Relaxed surfaces of BaCaSi (Pnma)

Miller indices refer to the conventional cell with roughly a = 8.1 Å, b = 5.0 Å, c = 9.4 Å. A slab's termination, or an adsorbate's site, needn't be the most stable one. Unless it was free, the lattice is the bulk crystal's, which may come from another functional.

A (101) slab (8 Ba, 8 Ca and 8 Si atoms), relaxed in r2SCAN:
24
Lattice="5.0749 0 0 0 12.515 0 0 0 26.424" pbc="T T F"
Ba 3.806 2.082 7.711
Ba 1.269 9.254 8.194
Si 1.269 12.392 8.451
Ca 3.806 6.003 8.697
Si 1.269 4.534 9.295
Ca 3.806 11.595 9.789
Si 3.806 8.558 10.501
Ca 1.269 1.761 10.621
Ca 1.269 6.956 11.208
Ba 3.806 4.306 11.905
Si 3.806 0.922 12.348
Ba 1.269 10.984 12.401
Ba 3.806 8.178 14.023
Si 1.269 5.725 14.076
Ba 1.269 2.341 14.519
Ca 3.806 12.206 15.216
Ca 3.806 4.886 15.803
Si 1.269 10.604 15.923
Ca 1.269 7.567 16.635
Si 3.806 2.113 17.129
Ca 1.269 0.644 17.727
Si 3.806 6.77 17.973
Ba 3.806 9.908 18.23
Ba 1.269 4.565 18.713

A (201) slab (12 Ba, 12 Ca and 12 Si atoms), relaxed in r2SCAN:
36
Lattice="5.0749 0 0 0 20.1541 0 0 0 26.3399" pbc="T T F"
Ca 3.806 19.716 7.784
Ca 1.269 15.454 7.962
Si 1.269 18.326 8.243
Ba 1.269 2.897 8.352
Ba 1.269 11.808 8.911
Si 3.806 13.938 9.349
Si 1.269 5.939 9.443
Ba 3.806 8.154 9.525
Si 3.806 1.652 10.338
Ba 3.806 17.224 10.318
Ca 3.806 4.747 10.483
Ca 1.269 20.028 10.609
Ca 3.806 11.909 11.77
Si 1.269 10.227 11.875
Ca 1.269 7.114 12.113
Ba 1.269 14.676 12.123
Ba 1.269 3.431 12.78
Si 1.269 17.949 12.947
Si 3.806 5.849 13.393
Ba 3.806 0.213 13.56
Ba 3.806 9.122 14.217
Ca 3.806 16.683 14.227
Si 3.806 13.571 14.465
Ca 1.269 11.889 14.57
Ca 3.806 3.77 15.73
Ca 1.269 19.051 15.857
Si 1.269 1.992 16.002
Ba 1.269 6.574 16.022
Ba 1.269 15.644 16.815
Si 3.806 17.859 16.897
Si 1.269 9.86 16.991
Ba 3.806 11.99 17.428
Ba 3.806 0.747 17.988
Si 3.806 5.472 18.097
Ca 3.806 8.344 18.378
Ca 1.269 4.082 18.556
